Relaxed crystal structures

Mg2VO4 (I41/amd), relaxed in r2SCANh:
{"group": "I4_1/amd", "origin": 2, "cell": {"a": 5.823, "c": 8.434}, "sites": [["Mg", "8c", 0, 0, 0], ["V", "4b", 0, 0.25, 0.375], ["O", "16h", 0, 0.0021, 0.2458]]}
